Relaxed point defects in CsAlSi3As4 (P2)

Each is one defect in a periodic cell, named by the atoms that it adds and removes. Nearby atoms may have rearranged, and its site needn't be the most stable one. Unless it was free, the lattice is the bulk crystal's, which may come from another functional.

Cs in place of one As atom (Al6As23Cs7Si18, charge -1, atomic moments summing to 0.4 μB), relaxed in r2SCAN:
54
Lattice="-7.5117 6.4887 0.0058 0.1004 0 -10.5755 -7.5117 -12.9775 0.0058" pbc="T T T"
Si -11.019 -0.325 -9.531
Si -7.566 -0.319 -9.543
Al -5.472 -3.394 -9.37
Si -3.647 0.005 -9.41
Si 0.07 -0.013 -9.369
Si -9.298 3.041 -9.435
Si -9.281 -9.754 -9.332
Si -11.156 -6.337 -9.288
Si -7.418 -6.308 -9.339
Al -13.058 -3.289 -9.301
Si -9.284 -2.415 -9.318
Al -5.576 3.122 -9.34
As -1.806 -1.224 -8.456
As -5.523 -1.077 -8.477
As -13.063 -7.532 -8.36
As -9.266 -7.536 -8.372
As -5.544 -7.478 -8.409
As -3.559 -4.634 -8.429
As -7.563 -4.127 -8.389
As -7.505 1.886 -8.41
As -7.492 -10.88 -8.262
As -11.004 -4.178 -8.326
As -3.586 2.103 -8.285
Cs -9.412 -0.623 -6.209
Cs -3.886 -2.652 -5.502
Cs -10.987 -8.41 -5.29
Cs -7.389 -5.979 -5.335
Cs -12.807 -3.281 -5.289
Cs -0.204 -0.183 -5.308
Cs -5.664 1.074 -5.334
As -9.388 -0.974 -2.483
As -3.837 -4.396 -2.404
As -7.441 2.159 -2.37
As -7.469 -10.851 -2.287
As -5.589 -1.132 -2.286
As -3.786 2.169 -2.296
As -5.695 -7.598 -2.241
As -11.266 -4.291 -2.176
As -7.508 -4.264 -2.199
As -1.9 -1.033 -2.211
As -13.116 -7.568 -2.149
As -9.384 -7.441 -2.144
Si -11.26 -0.017 -1.325
Si -7.507 0.006 -1.34
Al -9.416 3.149 -1.298
Si -7.517 -12.957 -1.193
Si -5.657 -9.764 -1.185
Al -9.372 -9.727 -1.203
Si -7.491 -6.385 -1.15
Si -5.578 -3.298 -1.237
Si -3.773 0.045 -1.234
Si -5.641 3.192 -1.215
Si -11.264 -6.399 -1.107
Al -9.381 -3.046 -1.125

Al in place of one Cs atom (Al7As24Cs5Si18, charge +2), relaxed in r2SCAN:
54
Lattice="-7.5117 6.4887 0.0058 0.1004 0 -10.5755 -7.5117 -12.9775 0.0058" pbc="T T T"
Si -9.271 -3.295 -9.467
Si -11.143 0.046 -9.473
Si -7.413 0.02 -9.489
Si -11.16 -6.445 -9.397
Si -7.405 -6.422 -9.443
Al -5.512 -3.289 -9.429
Si -3.646 0.039 -9.406
Si -9.312 3.202 -9.414
Al -5.532 3.235 -9.39
Si -9.258 -9.796 -9.331
Al -13.044 -3.278 -9.33
Si -7.42 -12.917 -9.071
As -5.515 -7.472 -8.457
As -9.287 -1.108 -8.495
As -5.539 -1.02 -8.455
As -9.276 -7.576 -8.448
As -11.071 -4.355 -8.356
As -7.458 -4.321 -8.358
As -1.83 -1.139 -8.371
As -7.471 2.134 -8.424
As -12.991 -7.521 -8.336
As -3.6 -4.382 -8.339
As -3.611 2.132 -8.347
As -7.448 -10.767 -8.164
Cs -7.423 -6.362 -5.377
Cs -11.239 -2.328 -5.389
Cs -7.454 0.115 -5.414
Cs -11.394 -8.672 -5.295
Cs -3.504 -2.204 -5.328
Al -7.473 -12.906 -3.613
As -11.32 -4.375 -2.369
As -7.439 -4.361 -2.385
As -3.828 -4.392 -2.429
As -7.475 2.116 -2.372
As -3.814 2.136 -2.366
As -9.39 -7.513 -2.253
As -5.602 -1.135 -2.278
As -9.385 -1.031 -2.324
As -5.637 -7.618 -2.246
As -7.477 -10.892 -2.076
As -13.225 -7.565 -2.002
As -1.791 -0.999 -2.05
Si -3.741 -6.466 -1.293
Si -7.493 -6.437 -1.25
Al -9.361 -3.284 -1.32
Si -5.61 -3.325 -1.287
Si -7.496 -0.004 -1.299
Al -9.417 3.104 -1.292
Si -5.67 3.124 -1.277
Al -9.479 -9.732 -1.206
Si -11.23 -6.414 -1.226
Si -13.066 -3.292 -1.225
Si -3.799 0.064 -1.241
Si -7.513 -12.941 -0.855

Al in place of one Cs atom (Al7As24Cs5Si18, charge -2), relaxed in r2SCAN:
54
Lattice="-7.5117 6.4887 0.0058 0.1004 0 -10.5755 -7.5117 -12.9775 0.0058" pbc="T T T"
Si -7.398 -12.934 -9.39
Si -11.111 -6.433 -9.36
Al -12.962 -3.288 -9.362
Si -3.618 0.043 -9.362
Si -7.406 0.074 -9.369
Si -9.251 -9.765 -9.32
Si -7.401 -6.442 -9.345
Si -9.253 -3.298 -9.305
Al -5.495 -3.275 -9.323
Si -11.089 0.062 -9.328
Si -9.244 3.193 -9.341
Al -5.482 3.229 -9.336
As -13.017 -7.482 -8.366
As -1.747 -1.105 -8.375
As -5.523 -0.993 -8.379
As -7.379 -10.798 -8.271
As -9.26 -7.589 -8.334
As -5.454 -7.522 -8.334
As -9.256 -1.111 -8.337
As -7.419 -4.345 -8.239
As -3.557 -4.34 -8.231
As -3.554 2.12 -8.245
As -7.414 2.158 -8.245
As -11.059 -4.296 -8.145
Al -12.42 -2.769 -6.392
Cs -7.332 -12.641 -5.286
Cs -11.163 -8.748 -5.278
Cs -3.977 -1.918 -5.286
Cs -9.16 0.608 -5.257
Cs -7.16 -6.444 -5.217
As -11.27 -4.391 -2.336
As -3.768 -4.357 -2.294
As -7.412 -4.345 -2.254
As -7.412 2.138 -2.304
As -3.761 2.122 -2.274
As -7.424 -10.827 -2.228
As -13.104 -7.61 -2.21
As -9.337 -7.495 -2.191
As -5.606 -1.102 -2.153
As -1.845 -1.012 -2.214
As -5.571 -7.587 -2.127
As -9.355 -1.056 -2.115
Al -9.358 -9.749 -1.174
Si -14.967 -6.478 -1.186
Si -11.234 -6.467 -1.167
Si -13.05 -3.314 -1.214
Al -9.373 -3.338 -1.168
Si -5.58 -3.295 -1.183
Si -3.722 0.033 -1.177
Si -7.468 0.058 -1.161
Al -9.339 3.209 -1.214
Si -5.592 3.192 -1.203
Si -7.478 -6.437 -1.142
Si -11.21 0.053 -1.14

Al in place of one Cs atom (Al7As24Cs5Si18, charge -4), relaxed in r2SCAN:
54
Lattice="-7.5117 6.4887 0.0058 0.1004 0 -10.5755 -7.5117 -12.9775 0.0058" pbc="T T T"
Si -9.271 -9.815 -9.379
Si -11.137 -6.621 -9.356
Si -7.356 -6.563 -9.438
Al -12.904 -3.429 -9.42
Si -9.333 -3.428 -9.417
Al -5.501 -3.312 -9.353
Si -7.427 0 -9.4
Si -3.661 -0.019 -9.362
Si -11.022 0.053 -9.398
Si -7.402 6.435 -9.388
Si -9.315 3.14 -9.344
Al -5.551 3.169 -9.337
As -5.431 -7.595 -8.49
As -7.43 -10.886 -8.388
As -7.444 -4.44 -8.383
As -9.25 -1.235 -8.408
As -1.785 -1.14 -8.363
As -9.184 -7.687 -8.309
As -13.08 -7.582 -8.279
As -5.527 -1.055 -8.343
As -7.479 2.086 -8.275
As -3.589 2.085 -8.293
As -11.057 -4.52 -8.203
As -3.615 -4.378 -8.195
Cs -11.172 -8.915 -5.285
Cs -7.18 -6.397 -5.336
Cs -13.384 -5.252 -5.334
Cs -9.035 0.648 -5.333
Cs -3.8 -1.782 -5.23
Al -11.729 -1.897 -4.227
As -11.296 -4.112 -2.751
As -3.83 -4.354 -2.358
As -7.479 -10.857 -2.258
As -7.477 -4.346 -2.282
As -9.49 -1.056 -2.263
As -3.822 2.103 -2.258
As -7.467 2.15 -2.31
As -5.653 -7.672 -2.171
As -13.162 -7.61 -2.176
As -9.512 -7.426 -2.2
As -5.742 -1.084 -2.169
As -1.932 -1.048 -2.173
Si -7.553 -6.475 -1.254
Si -13.02 -3.448 -1.293
Al -9.495 -3.328 -1.306
Al -9.411 -9.702 -1.237
Si -3.755 -6.415 -1.175
Si -5.631 -3.29 -1.224
Si -3.823 -0.004 -1.18
Si -0.015 -0.011 -1.197
Si -7.656 0.1 -1.163
Al -9.421 3.151 -1.206
Si -5.656 3.195 -1.203
Si -11.424 -6.279 -1.124

Al in place of one Cs atom (Al7As24Cs5Si18, charge +1, atomic moments summing to 0.4 μB), relaxed in r2SCAN:
54
Lattice="-7.5117 6.4887 0.0058 0.1004 0 -10.5755 -7.5117 -12.9775 0.0058" pbc="T T T"
Si -3.635 -6.436 -9.46
Si -9.289 -3.304 -9.452
Si -7.412 0.034 -9.464
Si -9.264 -9.804 -9.355
Si -11.162 -6.453 -9.402
Si -7.416 -6.434 -9.438
Al -5.506 -3.291 -9.413
Si -3.638 0.045 -9.406
Si -9.305 3.2 -9.411
Al -5.518 3.219 -9.385
Al -13.054 -3.298 -9.347
Si -7.416 -12.912 -9.123
As -5.521 -7.487 -8.461
As -9.289 -1.113 -8.483
As -9.285 -7.59 -8.441
As -7.461 -4.326 -8.36
As -1.817 -1.13 -8.371
As -5.531 -1.018 -8.448
As -7.466 2.143 -8.381
As -13.001 -7.523 -8.343
As -11.088 -4.369 -8.333
As -3.591 -4.375 -8.316
As -3.598 2.125 -8.312
As -7.459 -10.773 -8.166
Cs -7.44 -6.359 -5.368
Cs -11.258 -2.325 -5.376
Cs -7.446 0.094 -5.381
Cs -11.467 -8.64 -5.295
Cs -3.428 -2.152 -5.314
Al -7.475 -12.93 -3.77
As -11.318 -4.382 -2.38
As -7.441 -4.354 -2.363
As -3.817 -4.382 -2.412
As -7.463 2.124 -2.373
As -3.82 2.131 -2.379
As -9.39 -7.516 -2.251
As -5.606 -1.125 -2.26
As -9.387 -1.026 -2.298
As -5.633 -7.622 -2.249
As -7.471 -10.906 -2.146
As -1.791 -0.993 -2.076
As -13.224 -7.562 -2.033
Si -3.749 -6.459 -1.279
Al -9.376 -3.287 -1.306
Si -5.605 -3.318 -1.274
Si -7.497 0.015 -1.279
Al -9.401 3.123 -1.276
Si -5.656 3.135 -1.259
Al -9.463 -9.754 -1.224
Si -11.238 -6.422 -1.224
Si -7.491 -6.445 -1.249
Si -13.077 -3.308 -1.231
Si -3.786 0.069 -1.235
Si -7.507 -12.929 -0.898

Al in place of one Cs atom (Al7As24Cs5Si18, charge -1, atomic moments summing to 0.2 μB), loosely relaxed in r2SCAN:
54
Lattice="-7.5117 6.4887 0.0058 0.1004 0 -10.5755 -7.5117 -12.9775 0.0058" pbc="T T T"
Si -7.399 -12.936 -9.375
Si -7.399 -6.435 -9.351
Al -12.979 -3.292 -9.399
Si -3.608 0.042 -9.356
Si -7.381 0.073 -9.362
Si -9.266 -9.768 -9.329
Si -11.136 -6.448 -9.349
Si -9.241 -3.297 -9.326
Al -5.49 -3.273 -9.319
Si -11.085 0.062 -9.34
Si -9.238 3.196 -9.332
Al -5.484 3.2 -9.318
As -13.025 -7.5 -8.357
As -5.465 -7.517 -8.374
As -9.236 -1.109 -8.367
As -1.745 -1.103 -8.355
As -5.508 -0.994 -8.368
As -7.396 -10.804 -8.287
As -9.262 -7.581 -8.342
As -11.064 -4.325 -8.202
As -7.418 -4.343 -8.235
As -3.554 -4.343 -8.229
As -3.548 2.115 -8.23
As -7.419 2.152 -8.227
Al -12.436 -2.827 -6.399
Cs -7.317 -12.673 -5.265
Cs -11.176 -8.767 -5.256
Cs -3.973 -1.899 -5.261
Cs -9.13 0.629 -5.26
Cs -7.195 -6.427 -5.229
As -11.268 -4.378 -2.359
As -3.767 -4.347 -2.291
As -7.407 2.138 -2.281
As -3.764 2.119 -2.269
As -7.428 -10.823 -2.246
As -13.092 -7.6 -2.16
As -9.345 -7.487 -2.166
As -7.411 -4.343 -2.245
As -1.838 -1.006 -2.189
As -5.567 -7.586 -2.146
As -5.614 -1.098 -2.148
As -9.36 -1.043 -2.128
Al -9.358 -9.753 -1.183
Si -14.967 -6.45 -1.175
Si -11.233 -6.428 -1.169
Si -7.456 -6.443 -1.152
Si -13.056 -3.311 -1.241
Al -9.375 -3.32 -1.192
Si -5.578 -3.292 -1.177
Si -3.725 0.032 -1.171
Si -11.217 0.058 -1.154
Si -7.478 0.052 -1.161
Al -9.34 3.21 -1.203
Si -5.585 3.186 -1.185

Al in place of one Cs atom (Al7As24Cs5Si18, charge -3, atomic moments summing to 0.2 μB), loosely relaxed in r2SCAN:
54
Lattice="-7.5117 6.4887 0.0058 0.1004 0 -10.5755 -7.5117 -12.9775 0.0058" pbc="T T T"
Si -9.284 -9.813 -9.374
Si -7.398 -6.54 -9.416
Al -12.924 -3.442 -9.4
Si -9.347 -3.425 -9.411
Al -5.52 -3.323 -9.363
Si -11.115 0.013 -9.384
Si -7.416 -0.006 -9.408
Si -3.662 -0.023 -9.386
Si -9.308 3.144 -9.365
Si -7.405 6.453 -9.391
Si -11.151 -6.616 -9.341
Al -5.547 3.161 -9.344
As -5.487 -7.607 -8.466
As -7.449 -10.886 -8.372
As -7.46 -4.418 -8.354
As -9.273 -1.212 -8.439
As -5.543 -1.06 -8.369
As -1.783 -1.149 -8.39
As -9.213 -7.685 -8.296
As -13.095 -7.589 -8.283
As -7.482 2.082 -8.286
As -3.594 2.07 -8.298
As -11.068 -4.511 -8.188
As -3.611 -4.393 -8.237
Cs -11.179 -8.916 -5.285
Cs -7.162 -6.402 -5.313
Cs -13.38 -5.252 -5.317
Cs -3.782 -1.77 -5.278
Cs -9.011 0.659 -5.342
Al -11.666 -1.832 -4.184
As -11.293 -4.073 -2.758
As -3.83 -4.367 -2.353
As -7.481 -4.346 -2.284
As -7.459 2.126 -2.297
As -3.816 2.102 -2.282
As -7.477 -10.853 -2.243
As -13.15 -7.614 -2.182
As -9.518 -7.424 -2.193
As -5.684 -1.108 -2.196
As -9.461 -1.042 -2.225
As -1.907 -1.039 -2.202
As -5.659 -7.661 -2.107
Si -13.011 -3.468 -1.269
Al -9.489 -3.326 -1.298
Al -9.419 -9.701 -1.23
Si -7.574 -6.46 -1.228
Si -3.78 -6.435 -1.189
Si -5.633 -3.303 -1.227
Si -3.791 0.001 -1.199
Si 0.001 -0.003 -1.209
Si -7.553 0.051 -1.193
Al -9.414 3.176 -1.232
Si -5.639 3.186 -1.21
Si -11.426 -6.281 -1.113

Al in place of one Si atom (Al7As24Cs6Si17, charge +1), relaxed in r2SCAN:
54
Lattice="-7.5117 6.4887 0.0058 0.1004 0 -10.5755 -7.5117 -12.9775 0.0058" pbc="T T T"
Si -11.16 -6.427 -9.35
Si -7.419 -6.405 -9.4
Si -3.666 -6.449 -9.426
Si -9.319 -3.282 -9.395
Al -5.567 -3.267 -9.368
Si -7.466 0.019 -9.411
Si -3.683 0.017 -9.372
Al -7.409 -12.888 -9.289
Si -9.262 -9.75 -9.314
Al -5.551 -9.728 -9.324
Si -1.848 -3.29 -9.346
Al -5.506 3.251 -9.31
As -9.284 -7.54 -8.413
As -5.538 -7.451 -8.4
As -9.333 -1.099 -8.408
As -1.857 -1.138 -8.423
As -5.59 -0.999 -8.392
As -7.49 2.153 -8.41
As -12.971 -7.51 -8.336
As -3.651 -4.393 -8.311
As -11.119 -4.337 -8.282
As -7.5 -4.311 -8.296
As -3.592 2.117 -8.328
As -7.459 -10.711 -8.202
Cs -7.432 -12.842 -5.277
Cs -11.103 -8.82 -5.31
Cs -7.463 -6.337 -5.312
Cs -11.277 -2.312 -5.31
Cs -3.811 -2.296 -5.336
Cs -7.564 0.26 -5.318
As -7.481 -10.789 -2.268
As -11.366 -4.368 -2.308
As -3.864 -4.362 -2.33
As -7.493 -4.327 -2.321
As -5.658 -7.587 -2.207
As -9.407 -7.476 -2.191
As -5.662 -1.107 -2.211
As -9.426 -1.006 -2.243
As -1.918 -1.003 -2.201
As -3.821 2.136 -2.241
As -7.5 2.154 -2.214
As -13.145 -7.589 -2.128
Al -9.431 -3.274 -1.252
Al -1.954 -3.268 -1.255
Si -7.536 -12.911 -1.228
Si -5.643 -9.762 -1.203
Al -9.408 -9.727 -1.192
Si -11.279 -6.429 -1.172
Si -7.512 -6.416 -1.21
Si -3.788 -6.447 -1.232
Si -5.666 -3.294 -1.23
Si -7.538 0.015 -1.217
Si -3.803 0.026 -1.197
Si -5.653 3.199 -1.219

Al in place of one As atom (Al7As23Cs6Si18, charge +2), relaxed in r2SCAN:
54
Lattice="-7.5117 6.4887 0.0058 0.1004 0 -10.5755 -7.5117 -12.9775 0.0058" pbc="T T T"
Al -9.279 -1.108 -9.802
Si -14.918 -6.468 -9.362
Si -3.867 -6.396 -9.406
Si -3.579 0.014 -9.382
Si -7.184 0.115 -9.437
Si -9.281 3.129 -9.369
Al -5.503 3.159 -9.352
Si -9.298 -9.828 -9.334
Si -11.203 -6.534 -9.328
Si -7.465 -6.496 -9.322
Si -9.309 -3.565 -9.271
Al -13.077 -3.297 -9.298
Al -5.464 -3.281 -9.323
As -9.326 -7.619 -8.353
As -1.741 -1.156 -8.407
As -13.074 -7.542 -8.331
As -5.603 -7.509 -8.295
As -5.443 -1.002 -8.346
As -7.476 -10.859 -8.237
As -11.162 -4.414 -8.198
As -3.57 -4.396 -8.205
As -7.411 -4.338 -8.241
As -7.448 2.148 -8.245
As -3.59 2.078 -8.241
Cs -7.487 -12.866 -5.26
Cs -11.241 -8.823 -5.264
Cs -3.59 -2.202 -5.31
Cs -7.453 0.107 -5.3
Cs -7.579 -6.304 -5.227
Cs -11.376 -2.34 -5.215
As -3.824 -4.307 -2.374
As -7.429 2.248 -2.373
As -7.465 -10.814 -2.264
As -3.798 2.131 -2.31
As -13.129 -7.567 -2.175
As -5.697 -7.588 -2.193
As -11.35 -4.33 -2.167
As -7.435 -4.303 -2.175
As -5.575 -1.088 -2.234
As -1.85 -1 -2.192
As -9.412 -7.474 -2.139
As -9.391 -0.912 -1.874
Si -7.485 -12.921 -1.175
Al -9.404 -9.763 -1.194
Si -5.679 -9.751 -1.153
Si -3.945 -6.311 -1.189
Al -9.394 -3.287 -1.188
Si -5.576 -3.24 -1.185
Si -3.722 0.056 -1.197
Si -7.307 0.21 -1.218
Al -9.385 3.212 -1.236
Si -5.596 3.216 -1.216
Si -11.294 -6.45 -1.134
Si -7.529 -6.434 -1.138

Al in place of one As atom (Al7As23Cs6Si18, charge +4), loosely relaxed in r2SCAN:
54
Lattice="-7.5117 6.4887 0.0058 0.1004 0 -10.5755 -7.5117 -12.9775 0.0058" pbc="T T T"
Al -11.138 -4.312 -10.193
Si -11.211 -6.692 -9.458
Al -5.873 -9.535 -9.389
Si -7.459 -6.434 -9.383
Si -9.119 -3.055 -9.441
Si -7.426 -12.964 -9.337
Si -9.341 -9.785 -9.28
Si -3.641 -6.367 -9.334
Si -7.352 0.148 -9.293
Si -3.629 0.051 -9.292
Si -9.281 3.203 -9.281
Al -5.501 3.192 -9.28
Al -5.456 -3.233 -9.249
As -13.057 -7.472 -8.272
As -9.311 -7.546 -8.326
As -5.534 -7.407 -8.317
As -7.544 -4.308 -8.338
As -1.771 -1.096 -8.318
As -9.288 -1.013 -8.349
As -5.526 -0.98 -8.292
As -7.467 -10.848 -8.221
As -3.599 2.122 -8.155
As -7.454 2.212 -8.158
As -3.575 -4.352 -8.148
Cs -7.349 -6.313 -5.26
Cs -11.134 -2.397 -5.345
Cs -11.277 -8.874 -5.223
Cs -3.684 -2.249 -5.207
Cs -0.102 0.12 -5.218
Cs -7.345 0.18 -5.208
As -9.31 -7.604 -2.255
As -3.777 -4.383 -2.269
As -3.808 2.064 -2.259
As -7.463 -10.904 -2.158
As -13.206 -7.704 -2.205
As -11.245 -4.497 -2.181
As -7.349 -4.402 -2.225
As -7.447 2.134 -2.227
As -5.567 -7.611 -2.12
As -5.615 -1.13 -2.056
As -1.887 -1.041 -2.131
As -9.367 -0.949 -2.131
Al -9.254 -3.241 -1.367
Si -13.111 -3.341 -1.272
Si -11.263 -6.755 -1.249
Si -7.496 -6.511 -1.174
Al -9.423 -9.819 -1.149
Si -3.733 -6.424 -1.128
Si -5.558 -3.331 -1.124
Si -3.741 0.017 -1.098
Si -7.463 0.062 -1.104
Si -5.606 3.133 -1.144
Al -9.373 3.184 -1.139
Si -7.496 6.437 -1.125

Al in place of one As atom (Al7As23Cs6Si18, charge -2), relaxed in r2SCAN:
54
Lattice="-7.5117 6.4887 0.0058 0.1004 0 -10.5755 -7.5117 -12.9775 0.0058" pbc="T T T"
Si -7.421 -12.936 -9.398
Si -9.302 -9.787 -9.391
Si -11.169 -6.459 -9.387
Si -7.405 -6.463 -9.399
Si -3.643 0.047 -9.394
Al -5.55 3.199 -9.369
Al -12.992 -3.285 -9.332
Si -9.311 -3.315 -9.312
Al -5.538 -3.253 -9.342
Si -11.112 0.009 -9.289
Si -7.467 0.038 -9.311
Si -9.318 3.189 -9.346
As -9.296 -7.603 -8.423
As -13.055 -7.514 -8.412
As -5.555 -7.514 -8.387
As -1.779 -1.089 -8.417
As -5.513 -0.976 -8.39
As -7.462 -10.824 -8.328
As -7.459 -4.378 -8.315
As -3.636 -4.333 -8.268
As -3.6 2.132 -8.294
As -7.464 2.202 -8.281
As -11.112 -4.433 -8.246
Al -9.273 -1.163 -8.172
Cs -7.454 -12.82 -5.311
Cs -11.216 -8.743 -5.325
Cs -7.428 -6.306 -5.317
Cs -3.749 -2.319 -5.326
Cs -7.351 0.218 -5.252
Cs -11.259 -2.253 -5.238
As -7.454 -10.824 -2.286
As -11.321 -4.372 -2.325
As -3.821 -4.376 -2.313
As -7.461 -4.328 -2.293
As -3.822 2.123 -2.344
As -7.48 2.161 -2.282
As -13.14 -7.599 -2.199
As -5.618 -7.6 -2.194
As -9.391 -7.493 -2.223
As -5.635 -1.102 -2.19
As -1.882 -1.013 -2.218
As -9.386 -1.002 -2.146
Al -9.409 -9.765 -1.25
Si -7.5 -12.935 -1.215
Si -11.271 -6.445 -1.205
Si -7.493 -6.441 -1.209
Si -13.117 -3.299 -1.205
Al -9.399 -3.301 -1.161
Si -5.62 -3.294 -1.207
Al -1.907 -3.285 -1.217
Si -3.765 0.043 -1.216
Si -5.632 3.186 -1.229
Si -3.772 -6.44 -1.124
Si -7.486 0.069 -1.127

Al in place of one As atom (Al7As23Cs6Si18, charge -4), relaxed in r2SCAN:
54
Lattice="-7.5117 6.4887 0.0058 0.1004 0 -10.5755 -7.5117 -12.9775 0.0058" pbc="T T T"
Si -6.828 -6.254 -9.417
Si -1.85 -3.328 -9.397
Si -7.449 -0.01 -9.383
Si -3.682 0.002 -9.42
Si 0.044 0.022 -9.416
Al -5.538 3.189 -9.362
Si -9.333 -9.764 -9.332
Al -5.527 -9.687 -9.272
Si -11.139 -6.55 -9.336
Si -3.989 -6.489 -9.322
Al -5.555 -3.379 -9.335
Si -9.317 -3.274 -9.31
As -9.261 -7.594 -8.436
As -13.106 -7.522 -8.392
As -1.824 -1.139 -8.45
As -9.361 -1.044 -8.438
As -5.543 -1.038 -8.434
As -7.487 -10.872 -8.348
As -11.138 -4.437 -8.285
As -3.603 -4.386 -8.252
As -7.49 2.136 -8.346
As -3.626 2.076 -8.288
As -7.505 -4.281 -8.217
Al -5.577 -7.603 -7.846
Cs -11.177 -8.74 -5.382
Cs -7.5 -12.785 -5.328
Cs -3.84 -2.36 -5.339
Cs -7.549 0.111 -5.345
Cs -7.733 -6.271 -5.246
Cs -10.937 -2.467 -5.241
As -7.491 -10.832 -2.262
As -3.874 -4.398 -2.328
As -7.511 -4.33 -2.286
As -7.499 2.13 -2.292
As -3.829 2.11 -2.336
As -13.16 -7.608 -2.2
As -5.658 -7.619 -2.231
As -9.407 -7.508 -2.163
As -11.364 -4.4 -2.245
As -5.669 -1.13 -2.213
As -1.924 -1.03 -2.239
As -9.458 -0.992 -2.142
Al -1.956 -3.304 -1.255
Al -9.435 -9.763 -1.193
Si -5.656 -9.784 -1.151
Si -11.284 -6.507 -1.154
Al -9.432 -3.278 -1.175
Si -5.668 -3.341 -1.191
Si -7.53 0.013 -1.2
Si -3.809 0.007 -1.228
Si -0.034 0.026 -1.224
Si -5.646 3.171 -1.238
Si -7.422 -6.41 -1.115
Si -3.902 -6.439 -1.106

Al in place of one As atom (Al7As23Cs6Si18, charge +1, atomic moments summing to 0.4 μB), loosely relaxed in r2SCAN:
54
Lattice="-7.5117 6.4887 0.0058 0.1004 0 -10.5755 -7.5117 -12.9775 0.0058" pbc="T T T"
Al -9.287 -1.141 -9.718
Si -7.406 -12.943 -9.367
Si -3.842 -6.384 -9.399
Si -3.592 0.032 -9.379
Si -7.224 0.125 -9.422
Si -9.285 3.148 -9.366
Si -9.295 -9.799 -9.343
Si -11.186 -6.503 -9.321
Si -7.446 -6.48 -9.318
Si -9.307 -3.554 -9.253
Al -13.05 -3.292 -9.295
Al -5.476 -3.271 -9.323
Al -5.522 3.174 -9.346
As -13.065 -7.538 -8.353
As -1.748 -1.137 -8.414
As -5.458 -0.999 -8.364
As -7.474 -10.844 -8.252
As -9.314 -7.613 -8.343
As -5.589 -7.52 -8.309
As -3.587 2.101 -8.256
As -11.165 -4.436 -8.172
As -7.396 -4.362 -8.231
As -3.578 -4.373 -8.21
As -7.456 2.162 -8.241
Cs -7.468 -12.858 -5.267
Cs -11.239 -8.809 -5.274
Cs -3.614 -2.2 -5.322
Cs -7.475 0.09 -5.301
Cs -7.569 -6.324 -5.242
Cs -11.367 -2.33 -5.227
As -3.827 -4.308 -2.379
As -7.436 2.233 -2.378
As -7.449 -10.812 -2.261
As -3.803 2.131 -2.307
As -13.126 -7.572 -2.175
As -5.685 -7.592 -2.189
As -11.341 -4.347 -2.226
As -7.442 -4.312 -2.211
As -5.589 -1.092 -2.229
As -1.853 -1.001 -2.188
As -9.41 -7.471 -2.143
As -9.394 -0.955 -1.853
Si -7.481 -12.921 -1.177
Al -9.398 -9.762 -1.202
Si -5.644 -9.761 -1.157
Si -3.926 -6.316 -1.184
Si -5.59 -3.253 -1.19
Si -3.733 0.052 -1.198
Si -7.337 0.196 -1.207
Al -9.388 3.206 -1.236
Si -5.611 3.21 -1.217
Si -11.293 -6.443 -1.135
Si -7.52 -6.433 -1.14
Al -9.399 -3.351 -1.148

Al in place of one As atom (Al7As23Cs6Si18, charge +3, atomic moments summing to 0.4 μB), relaxed in r2SCAN:
54
Lattice="-7.5117 6.4887 0.0058 0.1004 0 -10.5755 -7.5117 -12.9775 0.0058" pbc="T T T"
Al -11.108 -4.286 -10.111
Si -11.213 -6.665 -9.476
Al -5.864 -9.53 -9.369
Si -7.475 -6.418 -9.36
Si -9.101 -3.043 -9.415
Si -9.34 -9.785 -9.29
Si -14.929 -6.483 -9.329
Si -3.636 -6.367 -9.332
Al -5.516 -3.251 -9.253
Si -3.648 0.041 -9.309
Si -7.367 0.133 -9.306
Si -9.297 3.203 -9.291
Al -5.512 3.213 -9.291
As -9.323 -7.562 -8.335
As -13.048 -7.481 -8.275
As -5.538 -7.397 -8.317
As -1.781 -1.096 -8.332
As -9.278 -0.991 -8.328
As -5.538 -0.989 -8.291
As -7.474 -10.853 -8.226
As -7.558 -4.322 -8.249
As -3.597 -4.341 -8.161
As -3.608 2.114 -8.182
As -7.455 2.21 -8.194
Cs -7.343 -6.369 -5.251
Cs -11.111 -2.42 -5.341
Cs -11.275 -8.878 -5.242
Cs -3.698 -2.267 -5.211
Cs -0.112 0.116 -5.231
Cs -7.35 0.195 -5.218
As -9.301 -7.603 -2.251
As -7.346 -4.399 -2.266
As -3.789 -4.377 -2.266
As -3.802 2.063 -2.266
As -7.44 -10.903 -2.154
As -13.205 -7.704 -2.235
As -9.37 -0.952 -2.174
As -7.443 2.134 -2.23
As -5.568 -7.612 -2.093
As -11.206 -4.48 -2.123
As -5.624 -1.137 -2.095
As -1.883 -1.044 -2.133
Si -11.265 -6.757 -1.257
Al -9.198 -3.211 -1.306
Al -9.412 -9.823 -1.157
Si -7.497 -6.486 -1.162
Si -13.092 -3.347 -1.24
Si -5.601 3.14 -1.158
Si -3.719 -6.423 -1.129
Si -5.572 -3.324 -1.119
Si -3.753 0.008 -1.117
Si -7.468 0.057 -1.121
Al -9.374 3.178 -1.148
Si -7.487 6.436 -1.131
